Relaxed structures from a DFT study of SiBrCl2 adsorbed on Si-terminated NbSi2(10-12)

They can include metastable forms and reference structures, such as a clean host or a free molecule. Learned potentials proposed many of the starting structures, and made any amorphous part.

A slab (BrCl2Nb27Si61), relaxed in rev-vdW-DF2 with the first 45 atoms held:
91
Lattice="14.3393 0 0 -4.658 10.7008 0 0 0 25" pbc="T T F"
Si 10.837 1.617 6
Si 6.56 2.243 6.037
Si -0.275 5.184 6
Si 9.787 5.81 6.037
Si 2.952 8.751 6
Si -1.325 9.377 6.037
Si 13.782 0.504 6.487
Si 2.67 4.071 6.487
Si 5.897 7.638 6.487
Nb 8.364 0.541 6.881
Si 4.105 1.081 6.863
Nb 11.592 4.108 6.881
Si 7.332 4.648 6.863
Nb 0.479 7.674 6.881
Si 10.559 8.215 6.863
Nb 0.284 2.986 7.313
Nb 3.511 6.553 7.313
Nb 6.738 10.12 7.313
Nb 1.702 0.082 7.744
Nb 4.929 3.648 7.744
Nb 8.156 7.215 7.744
Si 9.119 3.031 7.763
Si -1.993 6.598 7.763
Si 1.234 10.165 7.763
Si 12.238 1.901 8.138
Si 1.126 5.468 8.138
Si 4.353 9.035 8.138
Si 6.803 2.023 8.588
Si 2.526 2.649 8.626
Si 10.03 5.59 8.588
Si 5.753 6.216 8.626
Si -1.082 9.157 8.588
Si 8.981 9.783 8.626
Si 9.748 0.911 9.076
Si -1.364 4.478 9.076
Si 1.863 8.045 9.076
Nb 4.331 0.947 9.47
Si 0.071 1.487 9.451
Nb 7.558 4.514 9.47
Si 3.298 5.054 9.451
Nb 10.785 8.081 9.47
Si 6.525 8.621 9.451
Nb 10.589 3.393 9.901
Nb -0.523 6.96 9.901
Nb 2.704 10.526 9.901
Nb 11.996 0.498 10.303
Si 5.086 3.423 10.322
Nb 0.897 4.056 10.315
Si 8.306 6.985 10.326
Nb 4.123 7.624 10.308
Si -2.776 10.57 10.345
Si 8.214 2.305 10.707
Si 11.446 5.872 10.714
Si 0.326 9.457 10.731
Si 12.828 3.066 11.184
Si 1.733 6.624 11.158
Si 9.15 9.543 11.182
Si 4.952 10.2 11.177
Si 2.727 2.412 11.261
Si 5.958 5.996 11.258
Si 5.696 1.326 11.706
Si 8.932 4.891 11.713
Si -2.177 8.487 11.718
Nb 0.286 1.374 12.028
Nb 3.542 4.941 12.039
Nb 6.759 8.514 12.037
Si 10.459 1.894 12.21
Si -0.64 5.431 12.203
Si 2.599 9.01 12.192
Nb 6.584 3.768 12.413
Nb 9.808 7.344 12.42
Nb 3.341 0.208 12.517
Si 12.27 0.205 12.937
Nb 7.965 0.883 12.859
Nb 11.189 4.434 12.864
Si 4.393 7.36 12.945
Nb 0.102 7.996 12.878
Si 1.151 3.745 12.962
Si 4.214 2.661 13.209
Si 7.432 6.199 13.217
Si -3.828 9.789 13.171
Si 1.699 6.117 13.533
Si -2.21 6.806 13.523
Si 12.775 2.566 13.583
Si 8.915 3.294 13.605
Si 4.938 9.747 13.576
Si 1.103 10.403 13.569
Si -0.349 8.457 15.384
Br -1.864 10.367 15.379
Cl -1.376 7.145 16.674
Cl 1.143 9.181 16.679

A slab (BrCl2Nb27Si61), relaxed in rev-vdW-DF2 with the first 45 atoms held:
91
Lattice="14.3393 0 0 -4.658 10.7008 0 0 0 25" pbc="T T F"
Si 10.837 1.617 6
Si 6.56 2.243 6.037
Si -0.275 5.184 6
Si 9.787 5.81 6.037
Si 2.952 8.751 6
Si -1.325 9.377 6.037
Si 13.782 0.504 6.487
Si 2.67 4.071 6.487
Si 5.897 7.638 6.487
Nb 8.364 0.541 6.881
Si 4.105 1.081 6.863
Nb 11.592 4.108 6.881
Si 7.332 4.648 6.863
Nb 0.479 7.674 6.881
Si 10.559 8.215 6.863
Nb 0.284 2.986 7.313
Nb 3.511 6.553 7.313
Nb 6.738 10.12 7.313
Nb 1.702 0.082 7.744
Nb 4.929 3.648 7.744
Nb 8.156 7.215 7.744
Si 9.119 3.031 7.763
Si -1.993 6.598 7.763
Si 1.234 10.165 7.763
Si 12.238 1.901 8.138
Si 1.126 5.468 8.138
Si 4.353 9.035 8.138
Si 6.803 2.023 8.588
Si 2.526 2.649 8.626
Si 10.03 5.59 8.588
Si 5.753 6.216 8.626
Si -1.082 9.157 8.588
Si 8.981 9.783 8.626
Si 9.748 0.911 9.076
Si -1.364 4.478 9.076
Si 1.863 8.045 9.076
Nb 4.331 0.947 9.47
Si 0.071 1.487 9.451
Nb 7.558 4.514 9.47
Si 3.298 5.054 9.451
Nb 10.785 8.081 9.47
Si 6.525 8.621 9.451
Nb 10.589 3.393 9.901
Nb -0.523 6.96 9.901
Nb 2.704 10.526 9.901
Nb 12.008 0.49 10.308
Si 5.109 3.436 10.345
Nb 0.884 4.064 10.303
Si 8.313 6.99 10.322
Nb 4.124 7.623 10.314
Si -2.806 10.552 10.326
Si 8.211 2.323 10.731
Si 11.441 5.872 10.707
Si 0.334 9.439 10.714
Si 2.697 2.41 11.183
Si 12.837 3.067 11.177
Si 1.716 6.633 11.184
Si 4.96 10.191 11.157
Si 5.953 5.979 11.262
Si 9.185 9.563 11.258
Si 5.708 1.353 11.718
Si 8.924 4.893 11.705
Si -2.18 8.458 11.713
Nb 0.305 1.38 12.037
Nb 3.513 4.941 12.028
Nb 6.77 8.508 12.039
Si 10.484 1.877 12.192
Si -0.654 5.461 12.21
Si 2.587 8.997 12.202
Nb 3.354 0.21 12.42
Nb 9.812 7.335 12.413
Nb 6.568 3.775 12.517
Si 12.278 0.227 12.945
Nb 7.988 0.861 12.878
Si 1.159 3.773 12.937
Nb 11.191 4.45 12.859
Nb 0.077 8.001 12.864
Si 4.377 7.313 12.961
Si 4.059 2.655 13.172
Si 7.442 6.228 13.208
Si -3.681 9.766 13.217
Si 4.929 9.684 13.532
Si 1.018 10.372 13.523
Si 12.823 2.613 13.576
Si 8.988 3.269 13.569
Si 1.664 6.134 13.583
Si -2.197 6.861 13.605
Si 7.546 1.319 15.386
Br 6.022 3.225 15.381
Cl 6.533 0.002 16.681
Cl 9.043 2.05 16.671

A slab (BrCl2Nb27Si61), relaxed in rev-vdW-DF2 with the first 45 atoms held:
91
Lattice="14.3393 0 0 -4.658 10.7008 0 0 0 25" pbc="T T F"
Si 10.837 1.617 6
Si 6.56 2.243 6.037
Si -0.275 5.184 6
Si 9.787 5.81 6.037
Si 2.952 8.751 6
Si -1.325 9.377 6.037
Si 13.782 0.504 6.487
Si 2.67 4.071 6.487
Si 5.897 7.638 6.487
Nb 8.364 0.541 6.881
Si 4.105 1.081 6.863
Nb 11.592 4.108 6.881
Si 7.332 4.648 6.863
Nb 0.479 7.674 6.881
Si 10.559 8.215 6.863
Nb 0.284 2.986 7.313
Nb 3.511 6.553 7.313
Nb 6.738 10.12 7.313
Nb 1.702 0.082 7.744
Nb 4.929 3.648 7.744
Nb 8.156 7.215 7.744
Si 9.119 3.031 7.763
Si -1.993 6.598 7.763
Si 1.234 10.165 7.763
Si 12.238 1.901 8.138
Si 1.126 5.468 8.138
Si 4.353 9.035 8.138
Si 6.803 2.023 8.588
Si 2.526 2.649 8.626
Si 10.03 5.59 8.588
Si 5.753 6.216 8.626
Si -1.082 9.157 8.588
Si 8.981 9.783 8.626
Si 9.748 0.911 9.076
Si -1.364 4.478 9.076
Si 1.863 8.045 9.076
Nb 4.331 0.947 9.47
Si 0.071 1.487 9.451
Nb 7.558 4.514 9.47
Si 3.298 5.054 9.451
Nb 10.785 8.081 9.47
Si 6.525 8.621 9.451
Nb 10.589 3.393 9.901
Nb -0.523 6.96 9.901
Nb 2.704 10.526 9.901
Nb 12.004 0.487 10.306
Si 5.08 3.429 10.331
Nb 0.891 4.062 10.305
Si 8.315 6.992 10.322
Nb 4.119 7.627 10.309
Si -2.807 10.556 10.322
Si 11.444 5.873 10.705
Si 0.331 9.439 10.719
Si 8.219 2.303 10.754
Si 2.72 2.43 11.215
Si 12.84 3.066 11.175
Si 5.951 5.983 11.222
Si 1.719 6.628 11.183
Si 4.949 10.194 11.172
Si 9.187 9.564 11.251
Si 5.726 1.347 11.69
Si 8.927 4.904 11.713
Si -2.19 8.463 11.719
Nb 0.31 1.381 12.036
Nb 3.527 4.95 12.025
Nb 6.763 8.515 12.038
Si 10.491 1.865 12.175
Si -0.65 5.452 12.209
Si 2.632 8.985 12.219
Nb 3.339 0.224 12.418
Nb 9.806 7.338 12.419
Nb 6.578 3.783 12.479
Nb 11.199 4.45 12.848
Si 12.294 0.231 12.943
Nb 7.966 0.879 12.941
Si 1.163 3.769 12.945
Nb 0.068 7.966 12.86
Si 4.421 7.316 12.958
Si 4.155 2.657 13.196
Si 7.384 6.235 13.192
Si -3.704 9.77 13.225
Si 0.972 10.296 13.428
Si 12.823 2.612 13.579
Si 9.009 3.274 13.561
Si 1.676 6.12 13.581
Si -2.2 6.848 13.602
Si 4.983 9.748 13.56
Si 6.493 3.413 15.049
Cl 6.964 1.188 15.426
Cl 4.819 3.653 16.304
Br 8.148 4.208 16.452

A slab (BrCl2Nb27Si61), relaxed in rev-vdW-DF2 with the first 45 atoms held:
91
Lattice="14.3393 0 0 -4.658 10.7008 0 0 0 25" pbc="T T F"
Si 10.837 1.617 6
Si 6.56 2.243 6.037
Si -0.275 5.184 6
Si 9.787 5.81 6.037
Si 2.952 8.751 6
Si -1.325 9.377 6.037
Si 13.782 0.504 6.487
Si 2.67 4.071 6.487
Si 5.897 7.638 6.487
Nb 8.364 0.541 6.881
Si 4.105 1.081 6.863
Nb 11.592 4.108 6.881
Si 7.332 4.648 6.863
Nb 0.479 7.674 6.881
Si 10.559 8.215 6.863
Nb 0.284 2.986 7.313
Nb 3.511 6.553 7.313
Nb 6.738 10.12 7.313
Nb 1.702 0.082 7.744
Nb 4.929 3.648 7.744
Nb 8.156 7.215 7.744
Si 9.119 3.031 7.763
Si -1.993 6.598 7.763
Si 1.234 10.165 7.763
Si 12.238 1.901 8.138
Si 1.126 5.468 8.138
Si 4.353 9.035 8.138
Si 6.803 2.023 8.588
Si 2.526 2.649 8.626
Si 10.03 5.59 8.588
Si 5.753 6.216 8.626
Si -1.082 9.157 8.588
Si 8.981 9.783 8.626
Si 9.748 0.911 9.076
Si -1.364 4.478 9.076
Si 1.863 8.045 9.076
Nb 4.331 0.947 9.47
Si 0.071 1.487 9.451
Nb 7.558 4.514 9.47
Si 3.298 5.054 9.451
Nb 10.785 8.081 9.47
Si 6.525 8.621 9.451
Nb 10.589 3.393 9.901
Nb -0.523 6.96 9.901
Nb 2.704 10.526 9.901
Nb 11.997 0.497 10.303
Si 5.085 3.423 10.322
Nb 0.898 4.055 10.313
Si 8.307 6.985 10.325
Nb 4.124 7.624 10.307
Si -2.777 10.569 10.345
Si 8.214 2.304 10.707
Si 11.447 5.873 10.715
Si 0.325 9.458 10.729
Si 12.829 3.066 11.185
Si 1.734 6.62 11.155
Si 9.153 9.543 11.18
Si 4.953 10.2 11.176
Si 2.728 2.412 11.264
Si 5.958 5.996 11.258
Si 5.694 1.327 11.707
Si 8.932 4.89 11.712
Si -2.182 8.489 11.718
Nb 0.288 1.375 12.03
Nb 3.543 4.941 12.039
Nb 6.761 8.513 12.037
Si 10.459 1.893 12.21
Si -0.638 5.432 12.207
Si 2.599 9.009 12.19
Nb 6.584 3.767 12.412
Nb 9.809 7.343 12.419
Nb 3.342 0.205 12.517
Si 12.274 0.206 12.936
Nb 7.966 0.882 12.857
Nb 11.188 4.432 12.862
Si 4.394 7.362 12.945
Nb 0.099 8.002 12.873
Si 1.153 3.755 12.96
Si 4.212 2.658 13.214
Si 7.431 6.198 13.216
Si -3.847 9.789 13.171
Si 1.711 6.135 13.536
Si -2.212 6.802 13.532
Si 12.777 2.567 13.584
Si 8.915 3.294 13.605
Si 4.942 9.75 13.575
Si 1.109 10.403 13.569
Si -0.468 8.565 15.336
Cl -1.801 10.344 15.287
Br -1.708 7.152 16.666
Cl 0.985 9.212 16.709

A slab (BrCl2Nb27Si61), relaxed in rev-vdW-DF2 with the first 45 atoms held:
91
Lattice="14.3393 0 0 -4.658 10.7008 0 0 0 25" pbc="T T F"
Si 10.837 1.617 6
Si 6.56 2.243 6.037
Si -0.275 5.184 6
Si 9.787 5.81 6.037
Si 2.952 8.751 6
Si -1.325 9.377 6.037
Si 13.782 0.504 6.487
Si 2.67 4.071 6.487
Si 5.897 7.638 6.487
Nb 8.364 0.541 6.881
Si 4.105 1.081 6.863
Nb 11.592 4.108 6.881
Si 7.332 4.648 6.863
Nb 0.479 7.674 6.881
Si 10.559 8.215 6.863
Nb 0.284 2.986 7.313
Nb 3.511 6.553 7.313
Nb 6.738 10.12 7.313
Nb 1.702 0.082 7.744
Nb 4.929 3.648 7.744
Nb 8.156 7.215 7.744
Si 9.119 3.031 7.763
Si -1.993 6.598 7.763
Si 1.234 10.165 7.763
Si 12.238 1.901 8.138
Si 1.126 5.468 8.138
Si 4.353 9.035 8.138
Si 6.803 2.023 8.588
Si 2.526 2.649 8.626
Si 10.03 5.59 8.588
Si 5.753 6.216 8.626
Si -1.082 9.157 8.588
Si 8.981 9.783 8.626
Si 9.748 0.911 9.076
Si -1.364 4.478 9.076
Si 1.863 8.045 9.076
Nb 4.331 0.947 9.47
Si 0.071 1.487 9.451
Nb 7.558 4.514 9.47
Si 3.298 5.054 9.451
Nb 10.785 8.081 9.47
Si 6.525 8.621 9.451
Nb 10.589 3.393 9.901
Nb -0.523 6.96 9.901
Nb 2.704 10.526 9.901
Nb 12.004 0.493 10.309
Si 5.078 3.422 10.322
Nb 0.892 4.054 10.306
Si 8.308 6.996 10.331
Nb 4.118 7.629 10.305
Si -2.796 10.559 10.322
Si 8.216 2.305 10.719
Si 0.332 9.441 10.705
Si 11.446 5.87 10.754
Si 12.835 3.06 11.172
Si 5.947 5.997 11.214
Si 1.729 6.633 11.176
Si 9.178 9.55 11.222
Si 4.946 10.195 11.183
Si 2.732 2.429 11.25
Si 5.696 1.328 11.719
Si 8.953 4.914 11.691
Si -2.184 8.47 11.713
Nb 0.309 1.381 12.038
Nb 3.537 4.947 12.036
Nb 6.754 8.517 12.025
Si 10.517 1.851 12.219
Si -0.621 5.43 12.175
Si 2.578 9.018 12.209
Nb 3.352 0.203 12.419
Nb 6.566 3.79 12.418
Nb 9.805 7.35 12.48
Nb 0.086 8.017 12.847
Nb 7.953 0.832 12.86
Si 1.184 3.795 12.944
Nb 11.193 4.445 12.94
Si 4.391 7.334 12.946
Si 12.306 0.182 12.958
Si 4.181 2.636 13.225
Si 7.382 6.224 13.196
Si -3.727 9.802 13.192
Si 8.858 3.163 13.429
Si 12.866 2.612 13.56
Si 1.707 6.175 13.58
Si -2.102 6.841 13.56
Si 4.9 9.685 13.581
Si 1.027 10.415 13.602
Si 9.719 6.982 15.05
Cl 10.188 4.759 15.425
Cl 8.044 7.22 16.304
Br -2.969 7.774 16.455
